Relaxed point defects in MgY2Se4 (Fd-3m)

Each is one defect in a periodic cell, named by the atoms that it adds and removes. Nearby atoms may have rearranged, and its site needn't be the most stable one. Unless it was free, the lattice is the bulk crystal's, which may come from another functional.

Y in place of one Mg atom (Mg7Se32Y17, charge +1), loosely relaxed in r2SCAN:
56
Lattice="0 0 11.6358 0 -11.6358 0 11.6358 0 0" pbc="T T T"
Se 8.716 -11.571 0.063
Se 5.829 -8.789 0.063
Se 2.846 -5.806 0.064
Se 0.062 -2.92 0.062
Y 1.449 -10.174 1.461
Mg 7.271 -4.361 1.454
Se 5.828 -11.572 2.845
Se 8.717 -8.79 2.844
Se 0.063 -5.808 2.844
Se 2.846 -2.919 2.846
Y 5.888 -8.705 2.93
Y 2.931 -5.746 2.931
Y 11.615 -2.979 2.929
Y 8.656 -0.021 2.93
Se 3.029 -8.61 3.023
Se 5.779 -5.857 2.963
Se 8.767 -2.868 2.962
Se 11.52 -0.119 3.024
Mg 10.169 -7.259 4.375
Mg 4.375 -1.465 4.376
Se 2.846 -11.571 5.828
Se 0.063 -8.79 5.827
Se 5.779 -8.671 5.778
Se 2.962 -5.856 5.779
Y 5.826 -5.809 5.825
Y 8.72 -2.915 5.825
Se 11.583 -2.868 5.776
Se 8.766 -0.052 5.777
Y 2.931 -8.703 5.888
Se 8.678 -5.768 5.867
Se 5.866 -2.957 5.867
Y 11.614 -0.021 5.887
Mg 7.271 -10.18 7.273
Mg 1.453 -4.361 7.273
Se 0.062 -11.572 8.715
Se 2.846 -8.789 8.715
Y 11.614 -8.706 8.656
Se 5.867 -5.768 8.678
Y 8.72 -5.81 8.72
Se 8.678 -2.957 8.678
Y 5.825 -2.915 8.72
Y 2.93 -0.021 8.659
Se 8.766 -8.673 8.766
Se 11.583 -5.858 8.767
Se 2.962 -2.867 8.768
Se 5.777 -0.053 8.768
Mg 4.375 -7.259 10.17
Mg 10.169 -1.464 10.17
Se 11.521 -8.611 11.516
Se 3.02 -0.11 11.524
Y 8.657 -8.704 11.613
Se 8.766 -5.857 11.583
Y 11.614 -5.747 11.613
Y 2.93 -2.975 11.614
Se 5.777 -2.867 11.582
Y 5.884 -0.02 11.614

Mg in place of one Se atom (Mg9Se31Y16, charge +2), loosely relaxed in r2SCAN:
56
Lattice="0 0 11.6358 0 -11.6358 0 11.6358 0 0" pbc="T T T"
Se 2.967 -11.604 0.026
Y 5.873 -11.609 0.023
Y 8.773 -8.658 0.04
Y 0.034 -5.754 0.028
Y 2.991 -2.866 0.018
Se 8.879 -11.549 0.08
Se 5.908 -8.756 0.101
Se 0.075 -8.694 0.089
Se 2.881 -5.742 0.114
Se 0.086 -2.76 0.075
Mg 0.302 -11.405 0.229
Mg 7.299 -4.339 1.48
Mg 2.008 -9.265 2.371
Se 0.077 -11.539 2.938
Se 5.908 -11.528 2.876
Y 5.905 -8.686 2.943
Se 8.714 -8.728 2.903
Se 0.104 -5.72 2.883
Se 2.904 -2.9 2.878
Se 8.835 -2.803 2.94
Y 8.773 -11.591 2.972
Se 5.779 -5.861 2.962
Y 2.954 -5.703 2.966
Y 0.045 -2.842 2.97
Mg 10.223 -7.217 4.411
Mg 4.407 -1.398 4.402
Se 5.777 -8.668 5.77
Se 2.97 -5.846 5.787
Y 5.837 -5.801 5.828
Y 8.733 -2.902 5.786
Se 11.612 -2.803 5.806
Se 8.833 -0.024 5.812
Y 0.037 -11.601 5.879
Se 2.884 -11.518 5.888
Se 0.102 -8.746 5.909
Y 2.951 -8.667 5.931
Se 8.693 -5.757 5.874
Se 5.878 -2.942 5.862
Mg 7.299 -10.151 7.292
Mg 1.475 -4.335 7.295
Se 8.644 -3.01 8.62
Se 2.906 -8.752 8.733
Se 5.878 -5.771 8.686
Y 8.733 -5.843 8.73
Y 5.809 -2.914 8.719
Y 2.988 -11.612 8.763
Y 0.048 -8.663 8.787
Se 8.836 -8.691 8.827
Se 11.612 -5.826 8.826
Se 2.964 -2.826 8.804
Se 5.828 -0.036 8.817
Se 0.085 -11.557 8.871
Mg 10.05 -1.572 10.06
Mg 4.408 -7.228 10.234
Se 8.832 -5.819 11.606
Se 5.83 -2.814 11.595

Mg in place of one Se atom (Mg9Se31Y16, charge +4), relaxed in r2SCAN:
56
Lattice="0 0 11.6358 0 -11.6358 0 11.6358 0 0" pbc="T T T"
Y 5.865 -11.61 0.027
Se 0.047 -8.737 0.03
Se 8.873 -5.857 0
Se 8.852 -11.553 0.083
Se 0.089 -2.794 0.061
Mg 0.442 -11.453 0.183
Se 5.932 -8.736 0.189
Se 2.905 -5.742 0.163
Mg 7.292 -4.367 1.436
Mg 11.553 -8.979 2.654
Se 0.047 -11.604 2.899
Se 5.932 -11.447 2.9
Se 8.987 -8.731 2.905
Se 0.214 -5.964 2.858
Y 0.002 -2.913 2.939
Se 2.857 -2.753 2.865
Y 8.753 -0.086 2.943
Y 6.243 -8.649 2.987
Se 5.806 -5.88 2.992
Y 3.05 -5.446 2.958
Se 8.824 -2.893 2.963
Mg 4.442 -1.336 4.421
Mg 10.23 -7.001 4.636
Se 0.215 -8.777 5.674
Se 2.95 -5.906 5.73
Se 5.806 -8.643 5.756
Y 8.707 -2.859 5.83
Se 11.607 -2.863 5.758
Se 8.874 0 5.779
Se 2.906 -11.472 5.894
Y 5.802 -5.755 5.88
Se 8.622 -5.695 5.941
Se 5.858 -2.917 5.869
Y 0.073 -0.044 5.89
Y 3.051 -8.678 6.189
Mg 7.292 -10.201 7.268
Mg 1.49 -4.359 7.276
Se 8.647 -2.993 8.643
Y 0.001 -8.696 8.722
Se 8.823 -8.672 8.742
Se 5.858 -5.766 8.718
Y 5.819 -2.898 8.737
Se 0.089 -11.574 8.842
Se 11.608 -5.877 8.773
Y 8.707 -5.806 8.776
Se 2.966 -2.864 8.773
Y 3.008 -0.033 8.772
Se 5.837 -0.023 8.822
Se 2.857 -8.771 8.883
Mg 10.035 -1.556 10.08
Mg 4.442 -7.214 10.3
Y 8.753 -8.692 11.548
Y 0.072 -5.746 11.591
Y 3.008 -2.864 11.603
Se 5.837 -2.814 11.612
Se 3.013 -0.021 11.615

Mg in place of one Se atom (Mg9Se31Y16, charge +3, atomic moments summing to 0.3 μB), relaxed in r2SCAN:
56
Lattice="0 0 11.6358 0 -11.6358 0 11.6358 0 0" pbc="T T T"
Y 5.887 -11.589 0.042
Y 8.782 -8.656 0.026
Y 0.041 -5.742 0.033
Y 2.98 -2.853 0.027
Se 8.875 -11.563 0.068
Mg 0.148 -11.533 0.098
Se 2.902 -11.545 0.085
Se 0.088 -8.727 0.085
Se 5.917 -8.739 0.146
Se 2.891 -5.719 0.142
Se 0.068 -2.754 0.061
Mg 7.297 -4.334 1.466
Mg 1.857 -9.713 1.917
Se 0.087 -11.546 2.904
Se 5.917 -11.484 2.891
Se 8.825 -8.739 2.892
Se 0.146 -5.715 2.886
Se 2.895 -2.808 2.888
Se 8.83 -2.803 2.934
Y 8.781 -11.604 2.975
Y 6.075 -8.653 2.978
Se 5.781 -5.852 2.974
Y 2.977 -5.555 2.974
Y 0.029 -2.849 2.972
Mg 10.273 -7.193 4.438
Mg 4.439 -1.36 4.438
Se 5.781 -8.657 5.779
Se 2.971 -5.855 5.777
Y 5.847 -5.784 5.847
Y 8.731 -2.905 5.781
Se 11.614 -2.796 5.802
Se 8.841 -0.022 5.808
Y 0.042 -11.597 5.889
Se 2.891 -11.489 5.912
Se 0.145 -8.745 5.916
Se 8.698 -5.761 5.87
Se 5.874 -2.934 5.872
Y 2.977 -8.657 6.075
Mg 7.297 -10.166 7.296
Mg 1.472 -4.333 7.298
Se 8.613 -3.03 8.601
Y 8.731 -5.85 8.726
Se 5.874 -5.759 8.697
Y 5.792 -2.902 8.729
Y 2.98 -11.603 8.778
Y 0.028 -8.658 8.782
Se 2.895 -8.742 8.823
Se 8.83 -8.697 8.827
Se 11.614 -5.828 8.835
Se 2.943 -2.804 8.827
Se 5.81 -0.021 8.843
Se 0.068 -11.57 8.877
Mg 10 -1.61 10.021
Mg 4.439 -7.193 10.271
Se 8.841 -5.823 11.609
Se 5.81 -2.788 11.61

One interstitial Mg atom (Mg17Se64Y32, charge +2), relaxed in r2SCAN:
113
Lattice="11.6358 -11.6358 0 11.6358 0 11.6358 0 -11.6358 11.6358" pbc="T T T"
Y 8.729 -8.73 0
Y 5.817 -8.732 2.912
Se 8.676 -8.712 2.858
Se 2.924 -2.96 2.858
Se 11.628 -11.644 2.989
Y 8.772 -11.539 2.955
Se 5.768 -5.868 2.979
Y 0.098 -2.864 2.955
Mg 10.195 -7.26 4.378
Mg 4.376 -1.441 4.378
Se 11.628 -14.466 5.811
Se 8.806 -11.644 5.811
Y 11.662 -11.61 5.845
Se 5.733 -8.693 5.779
Se 2.943 -5.904 5.778
Y 5.786 -5.851 5.819
Y 8.715 -2.922 5.813
Y 8.772 -14.5 5.915
Se 14.525 -11.57 5.885
Se 11.702 -8.747 5.885
Se 8.645 -5.786 5.883
Se 5.851 -2.991 5.883
Mg 13.099 -16.009 7.28
Mg 7.264 -10.174 7.28
Se 2.72 -8.914 8.541
Y 8.73 -17.455 8.724
Se 8.675 -14.597 8.743
Y 5.817 -14.542 8.724
Se 11.702 -11.57 8.709
Y 14.554 -11.634 8.738
Se 14.497 -8.774 8.682
Y 11.638 -8.717 8.738
Y 8.744 -5.818 8.708
Se 8.66 -2.976 8.682
Y 5.818 -2.89 8.706
Se 11.597 -17.539 8.76
Se 14.611 -14.503 8.792
Se 5.733 -11.674 8.761
Se 17.418 -11.702 8.807
Se 8.768 -8.661 8.793
Se 11.568 -5.853 8.808
Se 5.819 -5.816 8.826
Mg 4.134 -7.516 9.939
Mg 10.194 -13.077 10.196
Mg 15.999 -7.272 10.183
Mg 10.171 -1.464 10.19
Se 11.596 -20.331 11.552
Se 8.797 -17.503 11.587
Y 11.637 -17.488 11.603
Se 14.645 -17.454 11.637
Mg 17.437 -17.451 11.64
Se 17.45 -14.644 11.632
Se 5.768 -14.475 11.586
Y 14.525 -14.528 11.634
Se 2.942 -11.677 11.551
Se 14.624 -11.704 11.601
Y 5.786 -11.635 11.604
Y 8.743 -8.745 11.636
Se 5.819 -8.63 11.64
Se 11.567 -8.647 11.602
Se 8.626 -5.822 11.632
Y 14.541 -2.909 11.636
Se 11.702 -14.628 11.669
Se 8.645 -11.57 11.669
Y 17.483 -11.638 11.667
Se 20.326 -11.598 11.719
Se 17.502 -8.798 11.685
Y 11.63 -5.787 11.668
Se 14.471 -5.771 11.684
Se 11.673 -2.944 11.719
Mg 13.098 -21.811 13.081
Mg 7.27 -16.001 13.089
Mg 13.075 -10.197 13.075
Mg 19.141 -15.763 13.324
Se 17.45 -17.458 14.445
Se 11.701 -17.422 14.463
Y 11.632 -14.557 14.533
Se 14.501 -14.614 14.477
Se 5.851 -11.572 14.464
Y 8.715 -11.641 14.532
Se 17.536 -11.6 14.509
Se 8.658 -8.771 14.478
Se 14.595 -8.678 14.528
Y 14.54 -5.819 14.547
Se 11.672 -5.736 14.511
Se 14.61 -20.299 14.589
Y 14.524 -17.457 14.564
Se 8.772 -14.501 14.589
Se 11.568 -11.705 14.562
Y 5.816 -8.748 14.565
Se 20.547 -14.362 14.728
Mg 16.006 -13.101 15.99
Mg 10.171 -7.265 15.991
Se 17.418 -20.283 17.388
Se 14.624 -17.489 17.388
Se 11.567 -14.528 17.385
Se 8.745 -11.705 17.385
Y 11.607 -11.665 17.425
Y 14.497 -8.775 17.355
Y 14.554 -20.353 17.458
Y 17.483 -17.424 17.452
Se 20.326 -17.371 17.493
Se 17.536 -14.581 17.492
Se 14.464 -11.631 17.459
Se 11.641 -8.809 17.459
Mg 18.894 -21.834 18.892
Mg 13.074 -16.015 18.893
Y 23.17 -20.411 20.315
Se 17.502 -17.406 20.293
Y 14.497 -11.737 20.315
Se 11.641 -11.631 20.282
Se 20.344 -20.314 20.413
Se 14.594 -14.563 20.413

One interstitial Y atom (Mg16Se64Y33, charge +3), relaxed in r2SCAN:
113
Lattice="11.6358 -11.6358 0 11.6358 0 11.6358 0 -11.6358 11.6358" pbc="T T T"
Y 8.73 -8.73 0.001
Y 2.904 -2.904 0.001
Y 5.817 -8.732 2.916
Se 8.674 -8.69 2.858
Y 2.902 -5.817 2.916
Se 2.944 -2.96 2.857
Y 11.767 -14.478 2.976
Se 11.648 -11.623 2.999
Y 8.793 -11.502 2.977
Se 5.762 -5.872 2.961
Mg 10.2 -7.263 4.383
Mg 4.371 -1.437 4.383
Se 11.648 -14.456 5.831
Se 8.816 -11.623 5.832
Se 5.719 -8.693 5.783
Se 2.942 -5.916 5.781
Y 5.783 -5.852 5.77
Y 8.716 -2.919 5.807
Y 8.793 -14.478 5.949
Y 11.669 -11.603 5.853
Se 14.533 -11.563 5.892
Se 11.708 -8.739 5.891
Se 8.64 -5.786 5.873
Se 5.85 -2.996 5.874
Mg 13.103 -16.016 7.285
Mg 7.256 -10.168 7.285
Se 2.674 -8.958 8.498
Y 8.732 -17.453 8.722
Y 5.818 -14.537 8.722
Se 11.707 -11.564 8.717
Y 14.555 -11.624 8.741
Se 14.504 -8.768 8.689
Y 11.648 -8.717 8.739
Y 8.784 -5.817 8.672
Se 8.653 -2.983 8.687
Y 5.818 -2.852 8.673
Se 11.598 -17.552 8.76
Se 8.674 -14.596 8.762
Se 14.62 -14.505 8.802
Se 5.72 -11.67 8.762
Se 17.422 -11.689 8.816
Se 8.767 -8.651 8.803
Se 5.804 -5.832 8.786
Se 11.583 -5.85 8.815
Mg 4.071 -7.587 9.871
Mg 10.199 -13.073 10.193
Mg 16.002 -7.269 10.186
Mg 10.169 -1.465 10.2
Se 11.596 -20.331 11.539
Se 2.941 -11.673 11.539
Se 8.779 -17.506 11.582
Y 11.589 -17.491 11.6
Se 14.603 -17.47 11.621
Y 17.45 -17.451 11.638
Se 5.764 -14.493 11.582
Y 14.491 -14.492 11.637
Y 5.782 -11.685 11.602
Se 14.633 -11.692 11.606
Y 8.782 -8.781 11.638
Se 5.805 -8.668 11.624
Se 11.581 -8.639 11.605
Se 11.692 -14.633 11.668
Se 17.469 -14.603 11.652
Se 8.64 -11.58 11.669
Y 17.49 -11.588 11.674
Se 20.331 -11.596 11.736
Se 17.506 -8.778 11.693
Se 8.668 -5.804 11.651
Y 11.684 -5.781 11.673
Se 14.493 -5.764 11.692
Se 11.674 -2.94 11.735
Mg 13.102 -21.805 13.074
Mg 7.27 -16.002 13.088
Mg 13.074 -10.199 13.081
Mg 19.217 -15.699 13.401
Se 11.689 -17.422 14.458
Se 17.468 -17.439 14.488
Y 11.624 -14.555 14.534
Se 14.504 -14.62 14.472
Se 5.85 -11.582 14.46
Y 8.717 -11.647 14.535
Se 17.552 -11.598 14.514
Se 8.651 -8.767 14.472
Se 14.597 -8.674 14.512
Se 11.671 -5.719 14.513
Se 14.619 -20.289 14.588
Y 14.487 -17.455 14.601
Se 8.767 -14.503 14.586
Se 11.565 -11.707 14.557
Y 5.817 -8.784 14.603
Se 20.594 -14.31 14.776
Mg 16.016 -13.103 15.988
Mg 10.169 -7.255 15.99
Y 14.479 -8.792 17.325
Se 17.421 -20.275 17.402
Se 14.631 -17.485 17.4
Se 11.564 -14.532 17.382
Se 8.74 -11.707 17.383
Y 11.603 -11.668 17.421
Se 14.457 -11.648 17.442
Se 11.623 -8.815 17.442
Y 14.555 -20.351 17.468
Y 17.488 -17.417 17.504
Se 20.329 -17.354 17.492
Se 17.553 -14.576 17.492
Mg 18.899 -21.835 18.891
Mg 13.072 -16.007 18.891
Y 23.138 -20.428 20.297
Se 17.507 -17.397 20.313
Y 14.479 -11.766 20.297
Se 11.624 -11.647 20.275
Se 20.326 -20.31 20.417
Se 14.597 -14.579 20.416

Mg in place of one Y atom (Mg17Se64Y31, charge -1), relaxed in r2SCAN:
112
Lattice="11.6358 -11.6358 0 11.6358 0 11.6358 0 -11.6358 11.6358" pbc="T T T"
Y 11.633 -14.546 2.916
Y 8.726 -11.639 2.916
Se 8.678 -8.773 2.864
Y 2.908 -5.817 2.907
Se 2.864 -2.958 2.864
Se 11.589 -11.682 2.955
Se 5.771 -5.866 2.956
Mg 10.199 -7.273 4.364
Mg 4.363 -1.436 4.364
Se 11.57 -14.501 5.765
Se 8.771 -11.702 5.765
Y 11.634 -11.638 5.818
Se 5.771 -8.679 5.77
Se 2.957 -5.866 5.77
Y 5.817 -5.819 5.817
Y 8.727 -2.909 5.815
Se 14.497 -11.573 5.869
Se 11.698 -8.775 5.869
Se 8.677 -5.772 5.864
Se 5.864 -2.959 5.864
Mg 13.07 -16.001 7.27
Mg 7.271 -10.202 7.27
Y 11.634 -20.356 8.726
Se 8.66 -14.613 8.658
Y 17.451 -14.545 8.727
Y 2.917 -11.639 8.726
Se 11.68 -11.592 8.68
Y 14.544 -11.635 8.718
Se 2.864 -8.773 8.678
Se 14.49 -8.781 8.705
Y 11.636 -8.728 8.718
Se 5.864 -5.772 8.677
Y 8.727 -5.821 8.727
Se 8.677 -2.959 8.678
Se 11.571 -17.506 8.772
Se 14.592 -14.501 8.771
Se 5.766 -11.701 8.773
Se 17.408 -11.686 8.772
Se 8.77 -8.68 8.771
Se 11.585 -5.864 8.772
Mg 16.027 -7.245 10.149
Mg 10.16 -13.112 10.161
Mg 4.363 -7.273 10.2
Mg 10.183 -1.454 10.183
Y 8.726 -20.356 11.633
Se 11.59 -20.317 11.59
Se 8.772 -17.507 11.57
Y 11.635 -17.455 11.635
Y 14.544 -14.553 11.636
Y 2.916 -14.546 11.634
Se 5.766 -14.5 11.571
Se 17.407 -14.5 11.585
Se 2.955 -11.682 11.59
Se 14.594 -11.688 11.584
Y 5.817 -11.637 11.635
Y 17.453 -11.637 11.635
Y 8.718 -8.728 11.637
Se 11.584 -8.678 11.584
Se 8.772 -5.864 11.586
Y 11.635 -5.819 11.635
Se 14.497 -17.403 11.699
Se 11.68 -14.593 11.68
Se 8.679 -11.592 11.68
Se 20.311 -11.586 11.686
Se 5.869 -8.774 11.699
Se 17.498 -8.774 11.684
Se 14.498 -5.774 11.684
Se 11.686 -2.961 11.686
Mg 13.109 -21.799 13.109
Mg 7.272 -16.001 13.07
Mg 18.877 -16.03 13.122
Mg 13.087 -10.184 13.087
Se 11.699 -17.404 14.498
Y 11.637 -14.554 14.544
Se 14.49 -14.566 14.49
Se 5.868 -11.572 14.498
Y 8.718 -11.635 14.544
Se 17.497 -11.588 14.498
Se 8.706 -8.781 14.491
Y 17.455 -8.729 14.543
Se 11.685 -5.775 14.498
Se 14.61 -20.298 14.61
Y 17.477 -20.309 14.598
Y 14.598 -17.43 14.597
Se 8.771 -14.501 14.592
Se 20.415 -14.493 14.564
Se 11.584 -11.688 14.594
Se 14.593 -8.679 14.592
Se 17.421 -17.486 14.671
Mg 16.028 -13.125 16.028
Mg 10.148 -7.244 16.028
Se 17.421 -20.237 17.422
Se 14.67 -17.486 17.422
Y 20.306 -14.603 17.427
Se 11.586 -14.5 17.408
Se 8.772 -11.686 17.408
Y 14.597 -20.31 17.477
Mg 17.445 -17.458 17.459
Se 20.234 -17.426 17.484
Se 17.482 -14.674 17.485
Y 11.635 -11.637 17.453
Se 14.498 -11.588 17.498
Se 11.685 -8.774 17.498
Y 14.543 -8.729 17.454
Mg 18.878 -21.785 18.878
Mg 13.122 -16.029 18.878
Se 17.483 -17.425 20.237
Y 20.308 -17.481 20.306
Y 17.429 -14.6 20.308
Se 11.686 -11.587 20.312
Se 20.416 -20.344 20.415
Se 14.565 -14.493 20.416

One Mg vacancy (Mg15Se64Y32, charge -2), relaxed in r2SCAN:
111
Lattice="11.6358 -11.6358 0 11.6358 0 11.6358 0 -11.6358 11.6358" pbc="T T T"
Y 11.63 -14.482 2.914
Y 8.792 -11.643 2.913
Se 8.67 -8.773 2.861
Se 2.865 -2.969 2.861
Se 11.553 -11.722 2.993
Se 5.767 -5.871 2.959
Mg 10.201 -7.292 4.344
Mg 4.346 -1.438 4.344
Y 8.73 -14.544 5.814
Se 11.586 -14.512 5.783
Se 8.762 -11.688 5.783
Y 11.631 -11.643 5.753
Se 5.767 -8.677 5.764
Se 2.961 -5.871 5.765
Y 5.818 -5.82 5.815
Se 14.5 -11.591 5.875
Se 11.683 -8.774 5.874
Se 8.682 -5.774 5.862
Se 5.865 -2.956 5.862
Mg 13.09 -16 7.271
Mg 7.274 -10.184 7.27
Y 8.729 -17.456 8.726
Se 8.679 -14.595 8.676
Y 5.818 -14.545 8.726
Se 11.682 -11.592 8.667
Y 14.535 -11.627 8.719
Se 2.864 -8.774 8.668
Se 14.501 -8.773 8.667
Y 11.647 -8.739 8.719
Se 5.864 -5.774 8.68
Y 8.729 -5.82 8.726
Se 8.683 -2.956 8.68
Y 5.818 -2.909 8.726
Y 11.63 -20.357 8.788
Se 11.585 -17.487 8.758
Se 14.597 -14.494 8.777
Se 5.787 -11.689 8.757
Se 17.403 -11.689 8.777
Y 2.918 -11.644 8.789
Se 8.78 -8.677 8.777
Se 11.585 -5.871 8.777
Mg 10.186 -13.088 10.184
Mg 4.346 -7.292 10.199
Mg 15.997 -7.277 10.184
Mg 10.201 -1.437 10.199
Se 11.549 -20.277 11.548
Se 2.998 -11.725 11.549
Y 8.789 -20.357 11.627
Se 8.761 -17.488 11.582
Y 11.63 -17.517 11.627
Y 14.536 -14.553 11.645
Y 2.918 -14.485 11.627
Se 5.787 -14.514 11.582
Se 17.403 -14.494 11.583
Se 14.595 -11.686 11.586
Y 5.758 -11.644 11.627
Y 17.461 -11.627 11.645
Y 8.721 -8.738 11.645
Se 11.588 -8.679 11.585
Se 8.78 -5.871 11.583
Y 11.647 -5.813 11.645
Se 14.499 -17.398 11.68
Se 11.683 -14.604 11.679
Se 8.67 -11.592 11.679
Se 20.306 -11.59 11.679
Se 5.877 -8.775 11.68
Se 17.513 -8.774 11.679
Se 14.5 -5.761 11.68
Se 11.684 -2.968 11.68
Mg 7.273 -16 13.087
Mg 18.909 -16 13.09
Mg 13.091 -10.182 13.088
Y 17.391 -20.357 14.55
Y 14.553 -17.519 14.549
Se 11.682 -17.397 14.497
Y 11.648 -14.553 14.533
Se 14.501 -14.605 14.498
Se 5.877 -11.592 14.497
Y 8.722 -11.626 14.533
Se 17.514 -11.593 14.498
Se 8.669 -8.773 14.498
Y 17.461 -8.739 14.533
Se 11.682 -5.76 14.498
Y 14.535 -5.813 14.533
Se 14.631 -20.279 14.63
Se 17.422 -17.488 14.594
Se 8.78 -14.494 14.594
Se 20.397 -14.513 14.594
Se 11.589 -11.686 14.592
Se 14.595 -8.68 14.592
Mg 15.996 -13.088 15.994
Mg 10.186 -7.277 15.994
Y 14.553 -20.357 17.39
Se 17.421 -20.313 17.419
Se 14.597 -17.488 17.419
Y 17.453 -17.457 17.45
Se 11.586 -14.494 17.4
Se 8.78 -11.688 17.4
Se 20.315 -17.406 17.5
Se 17.504 -14.595 17.5
Y 8.729 -14.545 17.451
Y 11.647 -11.627 17.459
Se 14.501 -11.592 17.511
Se 11.682 -8.773 17.511
Y 14.536 -8.738 17.459
Mg 18.909 -21.817 18.906
Mg 13.093 -16.001 18.906
Se 17.504 -17.407 20.312
Se 11.683 -11.591 20.303
Se 20.396 -20.312 20.393
Se 14.598 -14.514 20.393
